Relaxed structures from a DFT study of B on Ge's site next to Sn on Ge's site in Ge (Fd-3m); at the measured lattice

They can include metastable forms, forms that only their symmetry keeps from distorting, and reference structures, such as a clean host or a free molecule. Many lattices were held, and may come from another functional. Learned potentials proposed many of the starting structures, and made any amorphous part.

A supercell with the defect (1 B, 214 Ge and 1 Sn atoms, charge -1), relaxed in r2SCAN:
216
Lattice="-16.9712 0.0001 0 -0.0001 16.9732 0 0 0 -16.9735" pbc="T T T"
Ge -16.408 11.879 -16.457
Sn -1.943 9.373 -16.446
Ge -16.267 0.699 -16.271
Ge -10.618 0.696 -16.271
Ge -4.947 0.703 -16.268
Ge -13.428 3.527 -16.268
Ge -7.781 3.533 -16.271
Ge -2.117 3.539 -16.27
Ge -16.24 6.359 -16.261
Ge -10.612 6.368 -16.268
Ge -4.941 6.374 -16.276
Ge -13.453 9.192 -16.265
Ge -7.776 9.198 -16.27
Ge -10.615 12.019 -16.27
Ge -4.956 12.047 -16.262
Ge -13.459 14.828 -16.275
Ge -2.123 14.835 -16.265
Ge -7.788 14.859 -16.268
Ge -12.018 2.115 -14.855
Ge -6.362 2.122 -14.856
Ge -0.704 2.121 -14.857
Ge -14.834 4.94 -14.857
Ge -9.193 4.953 -14.856
Ge -3.529 4.958 -14.858
Ge -12.026 7.785 -14.858
Ge -6.356 7.786 -14.858
Ge -14.913 10.623 -14.921
Ge -9.193 10.611 -14.857
Ge -12.031 13.434 -14.857
Ge -0.693 13.374 -14.921
Ge -6.375 13.453 -14.858
Ge -14.853 16.256 -14.857
Ge -9.199 16.269 -14.855
Ge -3.53 16.262 -14.858
Ge -0.658 7.765 -14.837
Ge -3.551 10.658 -14.837
Ge -13.476 12.012 -13.476
Ge -16.275 14.812 -13.476
Ge -13.441 0.701 -13.441
Ge -7.78 0.707 -13.439
Ge -2.12 0.703 -13.441
Ge -16.263 3.537 -13.44
Ge -10.608 3.535 -13.439
Ge -4.946 3.539 -13.442
Ge -13.434 6.365 -13.437
Ge -7.776 6.369 -13.442
Ge -2.113 6.374 -13.447
Ge -16.241 9.189 -13.432
Ge -10.612 9.195 -13.441
Ge -4.941 9.203 -13.447
Ge -7.778 12.024 -13.44
Ge -2.127 12.046 -13.432
Ge -10.614 14.846 -13.441
Ge -4.95 14.853 -13.437
Ge -14.851 2.121 -12.026
Ge -9.192 2.123 -12.025
Ge -3.531 2.122 -12.025
Ge -12.02 4.952 -12.024
Ge -6.361 4.954 -12.026
Ge -0.707 4.954 -12.027
Ge -14.834 7.785 -12.013
Ge -9.193 7.784 -12.025
Ge -3.529 7.786 -12.031
Ge -12.041 10.613 -12.045
Ge -6.361 10.608 -12.027
Ge -0.708 10.608 -12.04
Ge -14.855 13.432 -12.037
Ge -9.194 13.436 -12.026
Ge -3.53 13.453 -12.013
Ge -0.703 16.246 -12.045
Ge -12.023 16.264 -12.026
Ge -6.363 16.267 -12.024
Ge -16.267 0.696 -10.619
Ge -10.609 0.705 -10.609
Ge -4.949 0.707 -10.607
Ge -13.438 3.536 -10.608
Ge -7.778 3.537 -10.609
Ge -2.117 3.533 -10.606
Ge -16.263 6.368 -10.61
Ge -10.608 6.366 -10.607
Ge -4.946 6.369 -10.611
Ge -13.428 9.196 -10.599
Ge -7.782 9.198 -10.606
Ge -2.118 9.198 -10.611
Ge -16.269 12.017 -10.616
Ge -10.619 12.02 -10.619
Ge -4.947 12.024 -10.61
Ge -13.442 14.845 -10.614
Ge -7.779 14.849 -10.608
Ge -2.12 14.859 -10.599
Ge -12.022 2.122 -9.195
Ge -6.363 2.123 -9.195
Ge -0.704 2.116 -9.189
Ge -14.851 4.954 -9.193
Ge -9.191 4.952 -9.195
Ge -3.531 4.953 -9.194
Ge -12.018 7.782 -9.188
Ge -6.362 7.784 -9.194
Ge -0.705 7.784 -9.194
Ge -14.852 10.61 -9.194
Ge -9.198 10.612 -9.189
Ge -3.531 10.611 -9.194
Ge -12.024 13.435 -9.197
Ge -6.361 13.436 -9.193
Ge -0.706 13.435 -9.194
Ge -14.852 16.264 -9.197
Ge -9.192 16.266 -9.195
Ge -3.533 16.269 -9.188
Ge -13.439 0.707 -7.779
Ge -7.778 0.705 -7.778
Ge -2.117 0.696 -7.769
Ge -16.267 3.547 -7.768
Ge -10.609 3.537 -7.778
Ge -4.949 3.534 -7.779
Ge -13.441 6.369 -7.773
Ge -7.78 6.366 -7.779
Ge -2.12 6.368 -7.775
Ge -16.267 9.198 -7.772
Ge -10.618 9.198 -7.769
Ge -4.947 9.195 -7.775
Ge -13.439 12.023 -7.777
Ge -7.768 12.02 -7.768
Ge -2.117 12.019 -7.772
Ge -16.264 14.848 -7.777
Ge -10.608 14.848 -7.779
Ge -4.946 14.846 -7.773
Ge -14.852 2.125 -6.363
Ge -9.192 2.122 -6.365
Ge -3.533 2.115 -6.369
Ge -12.023 4.953 -6.363
Ge -6.363 4.952 -6.366
Ge -14.853 7.785 -6.355
Ge -9.199 7.782 -6.369
Ge -3.53 7.785 -6.361
Ge -12.035 10.608 -6.352
Ge -14.852 13.435 -6.363
Ge -9.19 13.435 -6.363
Ge -3.53 13.434 -6.355
Ge -12.022 16.266 -6.365
Ge -6.362 16.264 -6.363
Ge -0.707 16.253 -6.352
Ge -0.703 4.972 -6.345
Ge -6.343 10.613 -6.345
Ge -0.704 10.611 -6.349
Ge -2.12 3.527 -4.958
Ge -4.95 6.365 -4.953
Ge -7.788 9.195 -4.959
Ge -16.264 0.704 -4.947
Ge -10.608 0.707 -4.948
Ge -4.946 0.701 -4.945
Ge -13.442 3.542 -4.944
Ge -7.779 3.536 -4.948
Ge -16.275 6.404 -4.911
Ge -10.614 6.369 -4.945
Ge -13.46 9.202 -4.927
Ge -2.123 9.192 -4.934
Ge -16.26 12.027 -4.936
Ge -10.61 12.023 -4.947
Ge -4.911 12.012 -4.911
Ge -13.437 14.85 -4.949
Ge -7.773 14.845 -4.944
Ge -2.113 14.828 -4.927
Ge -3.53 4.94 -3.552
Ge -6.375 7.785 -3.552
Ge -12.024 2.125 -3.534
Ge -6.361 2.12 -3.535
Ge -0.706 2.122 -3.534
Ge -14.855 4.965 -3.531
Ge -9.194 4.954 -3.535
Ge -12.032 7.785 -3.533
Ge -0.693 7.848 -3.473
Ge -14.887 10.596 -3.5
Ge -9.193 10.61 -3.534
Ge -3.467 10.623 -3.473
Ge -12.024 13.435 -3.535
Ge -6.35 13.432 -3.531
Ge -0.719 13.4 -3.499
Ge -14.852 16.264 -3.535
Ge -9.19 16.264 -3.534
Ge -3.53 16.256 -3.533
Ge -13.439 0.704 -2.122
Ge -7.768 0.695 -2.119
Ge -2.117 0.699 -2.119
Ge -16.269 3.543 -2.117
Ge -10.619 3.547 -2.119
Ge -4.947 3.537 -2.123
Ge -13.476 6.404 -2.111
Ge -7.778 6.368 -2.123
Ge -2.126 6.359 -2.146
Ge -10.615 9.198 -2.119
Ge -4.956 9.189 -2.146
Ge -13.451 12.027 -2.127
Ge -7.772 12.018 -2.117
Ge -16.26 14.837 -2.127
Ge -10.61 14.848 -2.122
Ge -4.911 14.811 -2.111
Ge -16.408 9.385 -1.977
Ge -1.931 11.878 -1.977
Ge -3.551 7.764 -0.757
B -0.616 10.699 -0.798
Ge -14.852 2.122 -0.709
Ge -9.198 2.116 -0.71
Ge -3.531 2.121 -0.71
Ge -12.041 4.972 -0.712
Ge -6.361 4.954 -0.707
Ge -0.708 4.968 -0.707
Ge -14.913 7.848 -0.721
Ge -9.193 7.784 -0.71
Ge -12.037 10.611 -0.71
Ge -6.347 10.608 -0.707
Ge -14.886 13.401 -0.695
Ge -9.193 13.435 -0.709
Ge -3.467 13.374 -0.722
Ge -6.343 16.246 -0.712
Ge -12.035 16.253 -0.707
Ge -0.704 16.25 -0.71

A supercell with the defect (215 Ge and 1 Sn atoms), relaxed in r2SCAN:
216
Lattice="-16.9712 0.0001 0 -0.0001 16.9732 0 0 0 -16.9735" pbc="T T T"
Ge -16.265 0.71 -16.266
Ge -10.595 0.719 -16.266
Ge -4.963 0.719 -16.267
Ge -13.435 3.536 -16.266
Ge -7.779 3.536 -16.266
Ge -2.123 3.536 -16.266
Ge -16.264 6.361 -16.266
Ge -10.596 6.353 -16.267
Ge -4.962 6.353 -16.265
Ge -13.41 9.167 -16.262
Ge -7.779 9.192 -16.266
Ge -2.147 9.168 -16.269
Sn -16.264 12.023 -16.267
Ge -10.604 12.022 -16.266
Ge -4.954 12.022 -16.266
Ge -13.41 14.877 -16.269
Ge -7.779 14.852 -16.266
Ge -2.148 14.877 -16.262
Ge -12.019 2.124 -14.852
Ge -6.369 2.129 -14.851
Ge -0.707 2.124 -14.852
Ge -9.186 4.946 -14.851
Ge -14.847 4.95 -14.852
Ge -3.536 4.951 -14.853
Ge -12.001 7.762 -14.852
Ge -6.364 7.779 -14.852
Ge -0.704 7.779 -14.854
Ge -9.19 10.608 -14.852
Ge -3.536 10.611 -14.855
Ge -12.019 13.436 -14.854
Ge -6.365 13.44 -14.852
Ge -14.851 16.268 -14.854
Ge -9.191 16.269 -14.853
Ge -3.554 16.286 -14.852
Ge -14.774 10.534 -14.778
Ge -0.782 13.513 -14.777
Ge -13.436 0.707 -13.438
Ge -7.779 0.708 -13.436
Ge -2.124 0.711 -13.435
Ge -16.265 3.536 -13.436
Ge -10.607 3.535 -13.436
Ge -4.951 3.537 -13.436
Ge -13.434 6.362 -13.435
Ge -7.778 6.364 -13.436
Ge -2.121 6.365 -13.437
Ge -16.261 9.169 -13.412
Ge -10.604 9.191 -13.435
Ge -4.95 9.194 -13.437
Ge -13.41 12.019 -13.411
Ge -7.779 12.022 -13.436
Ge -2.147 12.025 -13.412
Ge -16.268 14.877 -13.411
Ge -10.608 14.851 -13.438
Ge -4.953 14.853 -13.435
Ge -14.848 2.124 -12.023
Ge -9.192 2.123 -12.023
Ge -3.536 2.125 -12.022
Ge -12.019 4.95 -12.022
Ge -6.363 4.952 -12.023
Ge -0.706 4.951 -12.023
Ge -14.849 7.762 -12.006
Ge -9.19 7.779 -12.022
Ge -3.534 7.781 -12.024
Ge -12.001 10.609 -12.005
Ge -6.364 10.609 -12.023
Ge -0.704 10.611 -12.022
Ge -14.851 13.436 -12.023
Ge -9.191 13.439 -12.023
Ge -3.553 13.438 -12.006
Ge -12.021 16.267 -12.024
Ge -6.365 16.269 -12.022
Ge -0.707 16.286 -12.005
Ge -16.264 0.719 -10.596
Ge -10.608 0.707 -10.608
Ge -4.951 0.708 -10.608
Ge -13.435 3.535 -10.608
Ge -7.779 3.536 -10.608
Ge -2.123 3.537 -10.607
Ge -16.265 6.353 -10.596
Ge -10.607 6.364 -10.608
Ge -4.95 6.365 -10.608
Ge -13.434 9.191 -10.605
Ge -7.778 9.192 -10.607
Ge -2.121 9.194 -10.608
Ge -16.264 12.022 -10.604
Ge -10.596 12.023 -10.596
Ge -4.962 12.022 -10.597
Ge -13.437 14.851 -10.608
Ge -7.779 14.852 -10.608
Ge -2.124 14.853 -10.605
Ge -12.02 2.123 -9.195
Ge -6.363 2.123 -9.195
Ge -0.708 2.129 -9.189
Ge -14.847 4.946 -9.189
Ge -9.191 4.951 -9.195
Ge -3.535 4.952 -9.195
Ge -12.019 7.779 -9.193
Ge -6.363 7.78 -9.195
Ge -0.707 7.779 -9.194
Ge -14.847 10.608 -9.194
Ge -9.186 10.607 -9.189
Ge -3.536 10.609 -9.194
Ge -12.019 13.439 -9.194
Ge -6.369 13.44 -9.189
Ge -0.707 13.44 -9.194
Ge -14.848 16.268 -9.194
Ge -9.192 16.268 -9.195
Ge -3.536 16.269 -9.193
Ge -13.435 0.708 -7.78
Ge -7.779 0.707 -7.779
Ge -2.123 0.708 -7.779
Ge -16.264 3.536 -7.779
Ge -10.607 3.536 -7.779
Ge -4.951 3.536 -7.779
Ge -13.435 6.364 -7.779
Ge -7.779 6.364 -7.779
Ge -2.123 6.364 -7.78
Ge -16.264 9.192 -7.779
Ge -10.607 9.192 -7.779
Ge -4.951 9.192 -7.78
Ge -13.435 12.022 -7.779
Ge -7.779 12.023 -7.779
Ge -2.123 12.022 -7.779
Ge -16.264 14.852 -7.779
Ge -10.607 14.853 -7.78
Ge -4.951 14.853 -7.779
Ge -14.847 2.129 -6.372
Ge -9.191 2.123 -6.366
Ge -3.535 2.123 -6.366
Ge -0.708 4.946 -6.372
Ge -12.019 4.952 -6.366
Ge -6.363 4.951 -6.366
Ge -14.848 7.779 -6.367
Ge -9.192 7.78 -6.366
Ge -3.536 7.779 -6.368
Ge -12.019 10.609 -6.367
Ge -6.369 10.607 -6.372
Ge -0.707 10.608 -6.367
Ge -14.848 13.439 -6.367
Ge -9.186 13.44 -6.372
Ge -3.536 13.439 -6.367
Ge -12.019 16.269 -6.368
Ge -6.363 16.268 -6.366
Ge -0.707 16.268 -6.367
Ge -16.265 0.719 -4.962
Ge -10.607 0.707 -4.95
Ge -13.435 3.536 -4.951
Ge -7.779 3.536 -4.95
Ge -2.123 3.535 -4.951
Ge -16.264 6.353 -4.962
Ge -4.951 6.364 -4.951
Ge -7.779 9.192 -4.951
Ge -2.124 9.191 -4.954
Ge -16.265 12.022 -4.954
Ge -10.595 12.022 -4.963
Ge -4.963 12.023 -4.962
Ge -13.434 14.853 -4.953
Ge -7.778 14.853 -4.951
Ge -4.95 0.707 -4.95
Ge -10.608 6.365 -4.95
Ge -13.436 9.194 -4.95
Ge -2.121 14.851 -4.95
Ge -0.707 7.762 -3.556
Ge -3.554 10.609 -3.556
Ge -12.002 13.439 -3.556
Ge -14.848 16.286 -3.556
Ge -12.019 2.124 -3.539
Ge -6.363 2.123 -3.538
Ge -0.706 2.124 -3.538
Ge -14.848 4.951 -3.538
Ge -9.192 4.952 -3.538
Ge -3.536 4.95 -3.539
Ge -12.021 7.781 -3.537
Ge -6.365 7.779 -3.539
Ge -14.851 10.611 -3.538
Ge -9.191 10.609 -3.538
Ge -6.364 13.439 -3.538
Ge -0.705 13.436 -3.538
Ge -9.19 16.269 -3.539
Ge -3.534 16.267 -3.537
Ge -13.434 0.71 -2.123
Ge -7.778 0.708 -2.123
Ge -2.121 0.707 -2.121
Ge -16.264 3.536 -2.123
Ge -10.607 3.536 -2.123
Ge -4.951 3.535 -2.123
Ge -13.437 6.365 -2.121
Ge -7.779 6.364 -2.123
Ge -2.124 6.362 -2.123
Ge -16.268 9.167 -2.148
Ge -10.608 9.194 -2.121
Ge -4.953 9.191 -2.123
Ge -13.41 12.026 -2.147
Ge -7.779 12.022 -2.122
Ge -2.148 12.019 -2.148
Ge -16.261 14.877 -2.147
Ge -10.604 14.853 -2.123
Ge -4.95 14.851 -2.121
Ge -0.782 10.534 -0.784
Ge -14.773 13.515 -0.784
Ge -14.848 2.124 -0.709
Ge -9.186 2.129 -0.71
Ge -3.536 2.124 -0.709
Ge -6.369 4.946 -0.71
Ge -12.019 4.951 -0.709
Ge -0.707 4.95 -0.71
Ge -14.851 7.779 -0.707
Ge -9.191 7.779 -0.709
Ge -3.553 7.762 -0.708
Ge -12.019 10.611 -0.706
Ge -6.365 10.608 -0.71
Ge -9.19 13.439 -0.709
Ge -3.536 13.436 -0.706
Ge -12.002 16.286 -0.709
Ge -6.364 16.268 -0.709
Ge -0.705 16.268 -0.706
